Relaxed structures from a DFT study of an adlayer of atomic P on Si-terminated hexagonal MoSi2(10-11)

They can include metastable forms and reference structures, such as a clean host or a free molecule. Learned potentials proposed many of the starting structures, and made any amorphous part.

A slab (Mo18P10Si42), relaxed in rev-vdW-DF2 with the first 27 atoms held:
70
Lattice="10.3614 0 0 -1.1248 10.3002 0 0 0 22.5" pbc="T T F"
Si 4.466 0.665 6
Si 9.451 2.389 6.018
Si 7.545 4.098 6
Si 2.169 5.822 6.018
Si 0.262 7.532 6
Si 5.248 9.255 6.018
Si 1.502 1.751 6.596
Si 4.58 5.184 6.596
Si 7.659 8.617 6.596
Si 7.383 1.099 7.139
Mo 5.476 2.832 7.148
Si 0.1 4.532 7.139
Mo 8.555 6.265 7.148
Si 3.179 7.965 7.139
Mo 1.273 9.699 7.148
Mo 9.818 0.487 7.717
Mo 2.536 3.92 7.717
Mo 5.614 7.354 7.717
Si 3.408 1.566 8.296
Mo 8.417 3.292 8.287
Si 6.487 4.999 8.296
Mo 1.134 6.726 8.287
Si -0.796 8.433 8.296
Mo 4.213 10.159 8.287
Si 0.491 2.657 8.839
Si 3.57 6.09 8.839
Si 6.649 9.524 8.839
Si 1.4 0.364 9.346
Si 6.335 2.098 9.401
Si 4.453 3.803 9.384
Si 9.448 5.513 9.406
Si 7.567 7.213 9.352
Si 2.171 8.955 9.403
Si 8.743 1.464 10.019
Si 1.542 4.858 10
Si 4.538 8.333 10.046
Si 4.272 0.762 10.545
Si 0.047 7.637 10.517
Mo 2.328 2.476 10.594
Si 7.342 4.235 10.559
Mo 5.465 5.97 10.556
Mo 8.512 9.416 10.598
Mo 6.717 0.148 11.135
Mo 2.49 7.032 11.078
Mo 9.788 3.635 11.163
Mo 5.28 3.008 11.602
Mo 8.416 6.43 11.637
Mo 1.114 9.811 11.576
Si 6.546 8.049 11.653
Si 0.299 1.255 11.778
Si 3.394 4.745 12.161
Si 0.561 5.78 12.167
Si 7.601 2.333 12.257
Si 8.621 0.121 12.79
Si 4.302 7.075 12.782
Si 3.581 10.157 12.824
Si 1.365 3.645 12.928
Si 5.919 5.005 12.903
Si -0.818 8.74 12.9
Si 2.711 1.505 13.024
P 2.184 8.313 13.255
P 8.951 3.621 13.497
P 5.537 9.01 13.492
P 4.704 1.855 13.91
P -0.517 6.703 13.938
P 7.962 5.483 14.132
P 0.724 1.184 14.212
P 4.28 5.532 14.376
P 8.546 9.846 14.721
P 0.197 3.19 14.946

A slab (Mo18P10Si42), relaxed in rev-vdW-DF2 with the first 27 atoms held:
70
Lattice="10.3614 0 0 -1.1248 10.3002 0 0 0 22.5" pbc="T T F"
Si 4.466 0.665 6
Si 9.451 2.389 6.018
Si 7.545 4.098 6
Si 2.169 5.822 6.018
Si 0.262 7.532 6
Si 5.248 9.255 6.018
Si 1.502 1.751 6.596
Si 4.58 5.184 6.596
Si 7.659 8.617 6.596
Si 7.383 1.099 7.139
Mo 5.476 2.832 7.148
Si 0.1 4.532 7.139
Mo 8.555 6.265 7.148
Si 3.179 7.965 7.139
Mo 1.273 9.699 7.148
Mo 9.818 0.487 7.717
Mo 2.536 3.92 7.717
Mo 5.614 7.354 7.717
Si 3.408 1.566 8.296
Mo 8.417 3.292 8.287
Si 6.487 4.999 8.296
Mo 1.134 6.726 8.287
Si -0.796 8.433 8.296
Mo 4.213 10.159 8.287
Si 0.491 2.657 8.839
Si 3.57 6.09 8.839
Si 6.649 9.524 8.839
Si 1.398 0.354 9.369
Si 6.345 2.106 9.401
Si 4.453 3.807 9.375
Si 9.438 5.524 9.415
Si 7.56 7.211 9.378
Si 2.181 8.959 9.403
Si 8.74 1.464 10.025
Si 1.517 4.859 9.986
Si 4.538 8.325 10.054
Si 4.279 0.774 10.498
Si 0.056 7.641 10.498
Mo 2.326 2.49 10.613
Si 7.321 4.254 10.589
Mo 5.441 5.96 10.572
Mo 8.54 9.42 10.61
Mo 6.746 0.148 11.125
Mo 9.755 3.645 11.138
Mo 2.475 7.035 11.051
Mo 5.245 2.979 11.588
Mo 1.181 9.829 11.604
Mo 8.448 6.495 11.69
Si 6.498 8.027 11.706
Si 0.302 1.27 11.766
Si 3.334 4.725 12.099
Si 0.573 5.797 12.168
Si 7.564 2.331 12.252
Si 8.628 0.111 12.771
Si 4.218 7.033 12.789
Si 3.55 10.287 12.753
Si 1.282 3.66 12.92
Si -0.768 8.742 12.898
Si 5.777 4.891 13.043
Si 2.658 1.522 13.093
P 1.799 8.044 13.258
P 8.838 3.692 13.474
P 5.299 9.015 13.519
P 4.676 1.922 13.937
P 7.742 5.524 13.997
P -0.28 6.801 13.985
P 0.628 1.228 14.199
P 4.017 5.439 14.35
P 8.536 9.819 14.708
P 0.094 3.238 14.925

A slab (Mo18P10Si42), relaxed in rev-vdW-DF2 with the first 27 atoms held:
70
Lattice="10.3614 0 0 -1.1248 10.3002 0 0 0 22.5" pbc="T T F"
Si 4.466 0.665 6
Si 9.451 2.389 6.018
Si 7.545 4.098 6
Si 2.169 5.822 6.018
Si 0.262 7.532 6
Si 5.248 9.255 6.018
Si 1.502 1.751 6.596
Si 4.58 5.184 6.596
Si 7.659 8.617 6.596
Si 7.383 1.099 7.139
Mo 5.476 2.832 7.148
Si 0.1 4.532 7.139
Mo 8.555 6.265 7.148
Si 3.179 7.965 7.139
Mo 1.273 9.699 7.148
Mo 9.818 0.487 7.717
Mo 2.536 3.92 7.717
Mo 5.614 7.354 7.717
Si 3.408 1.566 8.296
Mo 8.417 3.292 8.287
Si 6.487 4.999 8.296
Mo 1.134 6.726 8.287
Si -0.796 8.433 8.296
Mo 4.213 10.159 8.287
Si 0.491 2.657 8.839
Si 3.57 6.09 8.839
Si 6.649 9.524 8.839
Si 1.397 0.368 9.327
Si 4.477 3.792 9.329
Si 7.578 7.214 9.341
Si 6.344 2.089 9.405
Si 9.431 5.509 9.419
Si 2.172 8.969 9.419
Si 8.744 1.5 10.04
Si 4.546 8.338 10.032
Si 1.46 4.879 10.062
Mo 2.369 2.5 10.464
Si 0.053 7.685 10.533
Si 4.267 0.733 10.562
Si 7.331 4.236 10.637
Mo 5.377 5.94 10.627
Mo 8.518 9.431 10.551
Mo 2.481 7.103 11.082
Mo 6.764 0.144 11.159
Mo 9.816 3.647 11.301
Si 0.289 1.288 11.633
Mo 5.23 2.99 11.604
Mo 8.432 6.472 11.644
Si 6.524 8.025 11.644
Mo 1.031 9.91 11.627
Si 3.289 4.598 11.67
Si 0.442 5.894 12.234
Si 7.512 2.323 12.271
Si 8.787 0.111 12.809
Si 4.359 7.096 12.793
Si 9.326 8.466 12.844
Si 2.738 1.701 12.905
Si 3.683 10.217 12.873
Si 5.667 4.862 13.145
P 2.292 8.448 13.206
Si 0.969 3.129 13.38
P 5.665 9.033 13.516
P 8.682 3.635 13.62
P 2.175 5.091 13.645
P 4.675 1.885 13.974
P 7.693 5.582 13.968
P 0.139 9.738 14.254
P 4.101 5.798 14.672
P 9.64 0.528 14.869
P 9.971 2.748 15.2

A slab (Mo18P10Si42), relaxed in rev-vdW-DF2 with the first 27 atoms held:
70
Lattice="10.3614 0 0 -1.1248 10.3002 0 0 0 22.5" pbc="T T F"
Si 4.466 0.665 6
Si 9.451 2.389 6.018
Si 7.545 4.098 6
Si 2.169 5.822 6.018
Si 0.262 7.532 6
Si 5.248 9.255 6.018
Si 1.502 1.751 6.596
Si 4.58 5.184 6.596
Si 7.659 8.617 6.596
Si 7.383 1.099 7.139
Mo 5.476 2.832 7.148
Si 0.1 4.532 7.139
Mo 8.555 6.265 7.148
Si 3.179 7.965 7.139
Mo 1.273 9.699 7.148
Mo 9.818 0.487 7.717
Mo 2.536 3.92 7.717
Mo 5.614 7.354 7.717
Si 3.408 1.566 8.296
Mo 8.417 3.292 8.287
Si 6.487 4.999 8.296
Mo 1.134 6.726 8.287
Si -0.796 8.433 8.296
Mo 4.213 10.159 8.287
Si 0.491 2.657 8.839
Si 3.57 6.09 8.839
Si 6.649 9.524 8.839
Si 1.392 0.369 9.314
Si 4.486 3.776 9.334
Si 7.562 7.228 9.348
Si 6.372 2.092 9.402
Si 9.408 5.517 9.411
Si 2.168 8.954 9.42
Si 8.756 1.476 10.038
Si 1.464 4.875 10.035
Si 4.506 8.328 10.077
Si 4.298 0.764 10.496
Mo 2.361 2.496 10.516
Si 0.042 7.679 10.46
Si 7.318 4.243 10.642
Mo 5.369 5.955 10.62
Mo 8.564 9.429 10.574
Mo 6.748 0.133 11.109
Mo 9.803 3.652 11.232
Mo 2.41 7.028 11.258
Mo 5.288 2.946 11.621
Si 3.4 4.568 11.582
Mo 8.39 6.519 11.644
Mo 1.145 9.934 11.56
Si 6.505 8.083 11.683
Si 0.298 1.256 11.783
Si 0.315 5.93 12.2
Si 7.591 2.289 12.311
Si 8.726 0.139 12.765
Si 4.383 7.117 12.79
Si 3.505 10.286 12.771
Si -0.799 8.437 12.926
Si 2.704 1.68 13.012
Si 1.122 3.479 13.121
Si 5.733 4.87 13.114
P 1.558 8.32 13.321
P 2.352 5.44 13.453
P 5.331 9.105 13.519
P 8.796 3.678 13.571
P 4.693 1.905 13.97
P 7.752 5.596 13.966
P 0.714 1.101 14.293
P 4.246 5.792 14.663
P 8.587 9.634 14.658
P -0.069 3.046 15.103

A slab (Mo18P12Si42), relaxed in rev-vdW-DF2 with the first 27 atoms held:
72
Lattice="10.3614 0 0 -1.1248 10.3002 0 0 0 22.5" pbc="T T F"
Si 4.466 0.665 6
Si 9.451 2.389 6.018
Si 7.545 4.098 6
Si 2.169 5.822 6.018
Si 0.262 7.532 6
Si 5.248 9.255 6.018
Si 1.502 1.751 6.596
Si 4.58 5.184 6.596
Si 7.659 8.617 6.596
Si 7.383 1.099 7.139
Mo 5.476 2.832 7.148
Si 0.1 4.532 7.139
Mo 8.555 6.265 7.148
Si 3.179 7.965 7.139
Mo 1.273 9.699 7.148
Mo 9.818 0.487 7.717
Mo 2.536 3.92 7.717
Mo 5.614 7.354 7.717
Si 3.408 1.566 8.296
Mo 8.417 3.292 8.287
Si 6.487 4.999 8.296
Mo 1.134 6.726 8.287
Si -0.796 8.433 8.296
Mo 4.213 10.159 8.287
Si 0.491 2.657 8.839
Si 3.57 6.09 8.839
Si 6.649 9.524 8.839
Si 1.4 0.356 9.309
Si 7.567 7.224 9.338
Si 6.346 2.078 9.395
Si 4.489 3.777 9.351
Si 9.43 5.513 9.404
Si 2.173 8.948 9.415
Si 8.748 1.416 9.914
Si 1.512 4.858 10.008
Si 4.525 8.319 10.056
Mo 2.344 2.497 10.55
Si 0.033 7.698 10.519
Si 4.277 0.751 10.553
Si 7.358 4.25 10.581
Mo 5.405 5.928 10.64
Mo 8.516 9.406 10.582
Mo 6.742 0.116 11.093
Mo 2.47 7.034 11.207
Mo 9.807 3.674 11.284
Si 0.241 1.275 11.609
Si 3.467 4.538 11.612
Mo 8.374 6.441 11.599
Mo 1.054 9.902 11.575
Mo 5.351 2.905 11.663
Si 6.563 8.069 11.663
Si 7.747 2.217 12.122
Si 0.4 5.889 12.133
Si 8.71 0.167 12.809
Si 4.402 7.23 12.794
Si 3.674 10.261 12.81
Si 5.795 4.994 13.016
Si -0.751 8.987 12.998
Si 2.42 1.506 13.127
Si 1.173 3.533 13.144
P 2.252 8.553 13.28
P 2.494 5.468 13.442
P 5.66 9.098 13.519
P 8.863 3.951 13.585
P -0.53 6.946 13.899
P 4.46 1.843 13.983
P 6.728 3.024 14.014
P 7.947 5.863 14.158
P 4.406 5.851 14.627
P 8.589 10.063 14.814
P 0.844 1.383 14.881
P -0.017 3.422 15.185

A slab (Mo18P12Si42), relaxed in rev-vdW-DF2 with the first 27 atoms held:
72
Lattice="10.3614 0 0 -1.1248 10.3002 0 0 0 22.5" pbc="T T F"
Si 4.466 0.665 6
Si 9.451 2.389 6.018
Si 7.545 4.098 6
Si 2.169 5.822 6.018
Si 0.262 7.532 6
Si 5.248 9.255 6.018
Si 1.502 1.751 6.596
Si 4.58 5.184 6.596
Si 7.659 8.617 6.596
Si 7.383 1.099 7.139
Mo 5.476 2.832 7.148
Si 0.1 4.532 7.139
Mo 8.555 6.265 7.148
Si 3.179 7.965 7.139
Mo 1.273 9.699 7.148
Mo 9.818 0.487 7.717
Mo 2.536 3.92 7.717
Mo 5.614 7.354 7.717
Si 3.408 1.566 8.296
Mo 8.417 3.292 8.287
Si 6.487 4.999 8.296
Mo 1.134 6.726 8.287
Si -0.796 8.433 8.296
Mo 4.213 10.159 8.287
Si 0.491 2.657 8.839
Si 3.57 6.09 8.839
Si 6.649 9.524 8.839
Si 1.388 0.358 9.345
Si 4.496 3.758 9.318
Si 7.576 7.221 9.288
Si 6.369 2.08 9.393
Si 9.425 5.521 9.384
Si 2.137 8.944 9.435
Si 8.745 1.477 10.029
Si 1.439 4.872 10.033
Si 4.486 8.337 10.075
Si 4.257 0.748 10.52
Mo 2.365 2.504 10.532
Si 7.323 4.219 10.591
Mo 5.378 5.95 10.589
Si 0.029 7.695 10.568
Mo 8.531 9.423 10.591
Mo 6.723 0.132 11.133
Mo 9.791 3.655 11.229
Mo 2.473 7.019 11.341
Si 3.426 4.579 11.471
Mo 8.348 6.458 11.531
Si 6.514 8.07 11.511
Mo 5.332 2.957 11.61
Mo 1.1 9.983 11.659
Si 0.285 1.297 11.794
Si 7.633 2.341 12.327
Si 0.241 5.898 12.296
Si 4.801 0.177 12.826
Si 8.734 0.285 12.8
Si 4.545 7.039 12.804
Si 2.832 1.794 12.997
Si 1.177 3.464 13.023
Si 8.837 8.32 12.975
Si 5.785 4.854 13.079
P 2.398 8.586 13.237
P 5.583 9.051 13.437
P 2.488 5.458 13.479
P 8.793 3.822 13.573
P 7.713 5.688 13.934
P 4.761 2.04 14.045
P 1.068 0.876 14.149
P 0.361 9 14.092
P 0.587 5.862 14.644
P 7.481 9.246 14.635
P 4.343 5.74 14.675
P 0.053 3.71 15.088

A slab (Mo18P12Si42), relaxed in rev-vdW-DF2 with the first 27 atoms held:
72
Lattice="10.3614 0 0 -1.1248 10.3002 0 0 0 22.5" pbc="T T F"
Si 4.466 0.665 6
Si 9.451 2.389 6.018
Si 7.545 4.098 6
Si 2.169 5.822 6.018
Si 0.262 7.532 6
Si 5.248 9.255 6.018
Si 1.502 1.751 6.596
Si 4.58 5.184 6.596
Si 7.659 8.617 6.596
Si 7.383 1.099 7.139
Mo 5.476 2.832 7.148
Si 0.1 4.532 7.139
Mo 8.555 6.265 7.148
Si 3.179 7.965 7.139
Mo 1.273 9.699 7.148
Mo 9.818 0.487 7.717
Mo 2.536 3.92 7.717
Mo 5.614 7.354 7.717
Si 3.408 1.566 8.296
Mo 8.417 3.292 8.287
Si 6.487 4.999 8.296
Mo 1.134 6.726 8.287
Si -0.796 8.433 8.296
Mo 4.213 10.159 8.287
Si 0.491 2.657 8.839
Si 3.57 6.09 8.839
Si 6.649 9.524 8.839
Si 1.4 0.356 9.336
Si 4.495 3.776 9.306
Si 7.562 7.224 9.296
Si 6.351 2.077 9.402
Si 9.412 5.504 9.384
Si 2.161 8.937 9.449
Si 8.738 1.483 10.024
Si 1.428 4.877 10.047
Si 4.508 8.35 10.083
Mo 2.364 2.516 10.479
Si 0.05 7.66 10.511
Si 4.256 0.716 10.582
Si 7.326 4.231 10.604
Mo 5.377 5.959 10.594
Mo 8.519 9.432 10.601
Mo 6.736 0.157 11.164
Mo 9.807 3.642 11.277
Mo 2.471 7.013 11.307
Si 3.41 4.6 11.464
Mo 8.378 6.459 11.511
Si 0.297 1.3 11.627
Mo 5.281 2.968 11.619
Si 6.537 8.051 11.617
Mo 1.006 9.914 11.697
Si 7.591 2.344 12.298
Si 0.256 5.902 12.32
Si 8.724 0.06 12.814
Si 4.476 7.123 12.827
Si 9.369 8.392 12.775
Si 2.873 1.758 12.885
Si 3.725 10.231 12.911
Si 1.183 3.366 13.135
Si 5.757 4.891 13.071
P 2.311 8.556 13.357
P 2.482 5.404 13.503
P 5.725 9.053 13.53
P 8.765 3.79 13.594
P 7.715 5.704 13.875
P 4.765 1.918 14.004
P 0.347 10.224 14.277
P 4.335 5.777 14.676
P 0.596 5.888 14.66
P 9.709 0.539 14.802
P 9.219 8.679 15.028
P 0.014 3.74 15.135

A slab (Mo18P12Si42), relaxed in rev-vdW-DF2 with the first 27 atoms held:
72
Lattice="10.3614 0 0 -1.1248 10.3002 0 0 0 22.5" pbc="T T F"
Si 4.466 0.665 6
Si 9.451 2.389 6.018
Si 7.545 4.098 6
Si 2.169 5.822 6.018
Si 0.262 7.532 6
Si 5.248 9.255 6.018
Si 1.502 1.751 6.596
Si 4.58 5.184 6.596
Si 7.659 8.617 6.596
Si 7.383 1.099 7.139
Mo 5.476 2.832 7.148
Si 0.1 4.532 7.139
Mo 8.555 6.265 7.148
Si 3.179 7.965 7.139
Mo 1.273 9.699 7.148
Mo 9.818 0.487 7.717
Mo 2.536 3.92 7.717
Mo 5.614 7.354 7.717
Si 3.408 1.566 8.296
Mo 8.417 3.292 8.287
Si 6.487 4.999 8.296
Mo 1.134 6.726 8.287
Si -0.796 8.433 8.296
Mo 4.213 10.159 8.287
Si 0.491 2.657 8.839
Si 3.57 6.09 8.839
Si 6.649 9.524 8.839
Si 1.389 0.351 9.36
Si 6.358 2.08 9.397
Si 4.468 3.785 9.361
Si 9.437 5.514 9.397
Si 7.547 7.218 9.36
Si 2.154 8.947 9.397
Si 8.795 1.448 10.01
Si 1.513 4.88 10.01
Si 4.592 8.314 10.01
Si 4.249 0.797 10.506
Si 7.328 4.23 10.507
Si 0.045 7.663 10.506
Mo 2.33 2.531 10.593
Mo 5.408 5.965 10.593
Mo 8.487 9.398 10.593
Mo 6.686 0.256 11.185
Mo 9.765 3.69 11.184
Mo 2.482 7.123 11.184
Mo 5.334 2.958 11.627
Mo 8.412 6.392 11.627
Mo 1.129 9.825 11.627
Si 0.351 1.159 11.771
Si 3.43 4.592 11.771
Si 6.509 8.026 11.771
Si 7.832 2.365 12.223
Si 0.55 5.798 12.222
Si 3.628 9.232 12.221
Si 1.203 3.371 12.814
Si 4.28 6.805 12.815
Si 7.359 10.239 12.816
Si 3.304 1.914 12.87
Si 6.38 5.348 12.868
Si -0.902 8.781 12.867
P 5.624 1.078 13.341
P 8.699 4.51 13.339
P 1.417 7.944 13.339
P 9.799 1.551 13.865
P 6.677 3.314 13.947
P 2.516 4.982 13.865
P -0.604 6.745 13.945
P 5.594 8.418 13.864
P 2.477 10.177 13.946
P 2.32 2.917 14.719
P 5.4 6.353 14.719
P 8.48 9.786 14.719

A slab (Mo18P14Si42), relaxed in rev-vdW-DF2 with the first 27 atoms held:
74
Lattice="10.3614 0 0 -1.1248 10.3002 0 0 0 22.5" pbc="T T F"
Si 4.466 0.665 6
Si 9.451 2.389 6.018
Si 7.545 4.098 6
Si 2.169 5.822 6.018
Si 0.262 7.532 6
Si 5.248 9.255 6.018
Si 1.502 1.751 6.596
Si 4.58 5.184 6.596
Si 7.659 8.617 6.596
Si 7.383 1.099 7.139
Mo 5.476 2.832 7.148
Si 0.1 4.532 7.139
Mo 8.555 6.265 7.148
Si 3.179 7.965 7.139
Mo 1.273 9.699 7.148
Mo 9.818 0.487 7.717
Mo 2.536 3.92 7.717
Mo 5.614 7.354 7.717
Si 3.408 1.566 8.296
Mo 8.417 3.292 8.287
Si 6.487 4.999 8.296
Mo 1.134 6.726 8.287
Si -0.796 8.433 8.296
Mo 4.213 10.159 8.287
Si 0.491 2.657 8.839
Si 3.57 6.09 8.839
Si 6.649 9.524 8.839
Si 1.391 0.36 9.348
Si 7.556 7.231 9.348
Si 6.369 2.089 9.412
Si 4.454 3.763 9.399
Si 9.425 5.492 9.401
Si 2.166 8.969 9.373
Si 8.784 1.444 10.047
Si 1.45 4.883 9.997
Si 4.545 8.307 9.996
Si 7.331 4.212 10.517
Si 0.061 7.584 10.466
Si 4.279 0.845 10.559
Mo 5.392 5.922 10.586
Mo 8.533 9.403 10.562
Mo 2.362 2.536 10.686
Mo 6.703 0.172 11.134
Mo 9.726 3.602 11.17
Mo 2.489 7.116 11.179
Mo 1.121 9.82 11.544
Mo 8.373 6.472 11.585
Si 3.355 4.782 11.73
Si 6.397 7.996 11.691
Si 0.314 1.204 11.798
Mo 5.344 3.068 11.751
Si 3.438 9.29 12.199
Si 7.654 2.228 12.306
Si 0.351 6.053 12.586
Si 1.316 3.746 12.679
Si 4.478 7.036 12.761
Si -0.779 8.525 12.75
Si 7.318 9.975 12.794
Si 6.81 4.775 12.967
Si 2.944 1.305 13.076
P 1.417 8.042 13.426
P 8.92 4.002 13.49
P 4.869 10.018 13.713
P 5.011 1.744 13.959
P 3.959 4.169 13.979
P -0.082 1.122 14.101
P 7.951 6.822 14.136
P 8.431 2.187 14.633
P 8.448 9.258 14.64
P -0.586 5.626 14.763
P 4.385 6.18 14.836
P 1.899 3.767 14.866
P 1.851 1.516 15.116
P 6.476 5.402 15.131

A slab (Mo18P14Si42), relaxed in rev-vdW-DF2 with the first 27 atoms held:
74
Lattice="10.3614 0 0 -1.1248 10.3002 0 0 0 22.5" pbc="T T F"
Si 4.466 0.665 6
Si 9.451 2.389 6.018
Si 7.545 4.098 6
Si 2.169 5.822 6.018
Si 0.262 7.532 6
Si 5.248 9.255 6.018
Si 1.502 1.751 6.596
Si 4.58 5.184 6.596
Si 7.659 8.617 6.596
Si 7.383 1.099 7.139
Mo 5.476 2.832 7.148
Si 0.1 4.532 7.139
Mo 8.555 6.265 7.148
Si 3.179 7.965 7.139
Mo 1.273 9.699 7.148
Mo 9.818 0.487 7.717
Mo 2.536 3.92 7.717
Mo 5.614 7.354 7.717
Si 3.408 1.566 8.296
Mo 8.417 3.292 8.287
Si 6.487 4.999 8.296
Mo 1.134 6.726 8.287
Si -0.796 8.433 8.296
Mo 4.213 10.159 8.287
Si 0.491 2.657 8.839
Si 3.57 6.09 8.839
Si 6.649 9.524 8.839
Si 1.391 0.364 9.344
Si 7.555 7.227 9.338
Si 6.34 2.055 9.401
Si 4.474 3.786 9.356
Si 9.454 5.532 9.363
Si 2.162 8.971 9.385
Si 4.551 8.319 9.993
Si 8.743 1.432 10.085
Si 1.503 4.881 10.06
Si 7.325 4.19 10.434
Si 0.083 7.678 10.505
Mo 8.534 9.373 10.513
Si 4.271 0.847 10.594
Mo 5.447 5.953 10.645
Mo 2.28 2.524 10.723
Mo 9.72 3.73 11.105
Mo 2.5 7.046 11.141
Mo 6.701 0.157 11.279
Mo 5.36 3.015 11.556
Mo 8.365 6.49 11.634
Mo 1.11 9.857 11.588
Si 0.238 1.124 11.729
Si 6.418 8.154 11.686
Si 3.402 4.625 11.852
Si 0.328 5.88 12.182
Si 3.42 9.238 12.152
Si 7.694 2.46 12.31
Si 6.49 4.84 12.827
Si 4.399 6.984 12.767
Si 9.322 8.616 12.805
Si 0.973 3.358 12.935
Si 2.815 1.4 13.154
P 8.81 4.647 13.287
Si 7.754 0.108 13.574
P 1.738 6.817 13.626
P 7.199 7.362 13.748
P 4.824 2.122 13.92
P 4.432 10.21 13.865
P -0.123 1.572 13.993
P 0.877 8.824 13.95
P 3.588 4.387 14.211
P 8.186 2.103 14.594
P 8.052 9.108 14.73
P 6.379 5.716 14.936
P 4.187 6.393 14.942
P 1.571 3.983 15.025
P 1.704 1.636 15.235

A slab (Mo18P14Si42), relaxed in rev-vdW-DF2 with the first 27 atoms held:
74
Lattice="10.3614 0 0 -1.1248 10.3002 0 0 0 22.5" pbc="T T F"
Si 4.466 0.665 6
Si 9.451 2.389 6.018
Si 7.545 4.098 6
Si 2.169 5.822 6.018
Si 0.262 7.532 6
Si 5.248 9.255 6.018
Si 1.502 1.751 6.596
Si 4.58 5.184 6.596
Si 7.659 8.617 6.596
Si 7.383 1.099 7.139
Mo 5.476 2.832 7.148
Si 0.1 4.532 7.139
Mo 8.555 6.265 7.148
Si 3.179 7.965 7.139
Mo 1.273 9.699 7.148
Mo 9.818 0.487 7.717
Mo 2.536 3.92 7.717
Mo 5.614 7.354 7.717
Si 3.408 1.566 8.296
Mo 8.417 3.292 8.287
Si 6.487 4.999 8.296
Mo 1.134 6.726 8.287
Si -0.796 8.433 8.296
Mo 4.213 10.159 8.287
Si 0.491 2.657 8.839
Si 3.57 6.09 8.839
Si 6.649 9.524 8.839
Si 1.384 0.371 9.357
Si 6.351 2.092 9.381
Si 4.455 3.782 9.371
Si 9.446 5.5 9.411
Si 7.554 7.217 9.38
Si 2.158 8.983 9.381
Si 8.767 1.447 10.021
Si 1.521 4.877 10.02
Si 4.556 8.3 9.975
Si 7.333 4.182 10.502
Si 0.081 7.667 10.539
Si 4.243 0.836 10.559
Mo 5.455 5.933 10.573
Mo 8.511 9.399 10.594
Mo 2.326 2.532 10.666
Mo 6.666 0.173 11.11
Mo 2.54 7.058 11.102
Mo 9.729 3.624 11.212
Mo 5.36 2.994 11.573
Mo 1.085 9.873 11.586
Si 6.409 8.043 11.686
Si 0.25 1.212 11.845
Mo 8.431 6.484 11.777
Si 3.433 4.638 11.919
Si 0.478 5.808 12.186
Si 3.42 9.27 12.16
Si 7.635 2.253 12.27
Si 7.271 10.154 12.739
Si 1.325 3.614 12.789
Si 4.51 7.05 12.784
Si 6.523 4.88 12.876
Si 9.404 8.566 12.892
Si 2.863 1.359 13.15
P 8.698 4.14 13.442
P 1.863 7.048 13.489
P 4.758 10.178 13.674
P 4.932 1.912 13.848
P 7.098 6.788 14.027
P 0.962 8.912 14.051
P 10.165 1.187 14.206
P 9.161 6.084 14.332
P 3.705 4.403 14.354
P 8.312 2.336 14.654
P 8.159 9.475 14.666
P 3.54 6.559 14.837
P 1.586 3.821 15.019
P 1.769 1.562 15.231

A slab (Mo18P14Si42), relaxed in rev-vdW-DF2 with the first 27 atoms held:
74
Lattice="10.3614 0 0 -1.1248 10.3002 0 0 0 22.5" pbc="T T F"
Si 4.466 0.665 6
Si 9.451 2.389 6.018
Si 7.545 4.098 6
Si 2.169 5.822 6.018
Si 0.262 7.532 6
Si 5.248 9.255 6.018
Si 1.502 1.751 6.596
Si 4.58 5.184 6.596
Si 7.659 8.617 6.596
Si 7.383 1.099 7.139
Mo 5.476 2.832 7.148
Si 0.1 4.532 7.139
Mo 8.555 6.265 7.148
Si 3.179 7.965 7.139
Mo 1.273 9.699 7.148
Mo 9.818 0.487 7.717
Mo 2.536 3.92 7.717
Mo 5.614 7.354 7.717
Si 3.408 1.566 8.296
Mo 8.417 3.292 8.287
Si 6.487 4.999 8.296
Mo 1.134 6.726 8.287
Si -0.796 8.433 8.296
Mo 4.213 10.159 8.287
Si 0.491 2.657 8.839
Si 3.57 6.09 8.839
Si 6.649 9.524 8.839
Si 7.546 7.209 9.345
Si 1.402 0.342 9.356
Si 6.342 2.068 9.401
Si 4.474 3.795 9.359
Si 9.451 5.502 9.356
Si 2.174 8.947 9.386
Si 8.749 1.44 10.035
Si 4.562 8.329 10
Si 1.506 4.884 10.055
Si 4.29 0.791 10.549
Si 7.328 4.173 10.454
Si 0.081 7.66 10.51
Mo 5.43 5.953 10.64
Mo 8.525 9.365 10.572
Mo 2.303 2.538 10.693
Mo 2.497 7.039 11.098
Mo 9.746 3.68 11.158
Mo 6.754 0.215 11.256
Si 0.288 1.179 11.641
Mo 5.301 3.003 11.613
Mo 8.381 6.434 11.593
Mo 1.158 9.825 11.635
Si 3.428 4.676 11.813
Si 6.422 8.11 11.783
Si 0.321 5.802 12.138
Si 3.503 9.28 12.284
Si 7.687 2.426 12.375
Si 3.137 1.517 12.832
Si 6.479 4.886 12.808
Si 4.429 7.171 12.758
Si 9.367 8.39 12.848
Si 0.994 3.165 13.004
Si 7.509 10.168 12.993
P 8.774 4.626 13.324
P 1.679 6.853 13.489
P 5.866 0.317 13.659
P 7.406 7.508 13.824
P -0.064 1.251 14.04
P 0.756 8.996 14.03
P 5.137 2.396 14.087
P 3.018 5.151 14.108
P 8.27 2.183 14.679
P 6.396 5.737 14.915
P 7.579 0.027 15.043
P 4.371 6.68 14.986
P 3.115 1.803 15.077
P 1.8 3.657 15.13
